Relaxed crystal structures

SnO2 (P42/mnm), no spin, relaxed in r2SCAN:
{"group": "P4_2/mnm", "cell": {"a": 4.762, "c": 3.202}, "sites": [["Sn", "2a", 0, 0, 0], ["O", "4f", 0.3059, 0.3059, 0]]}
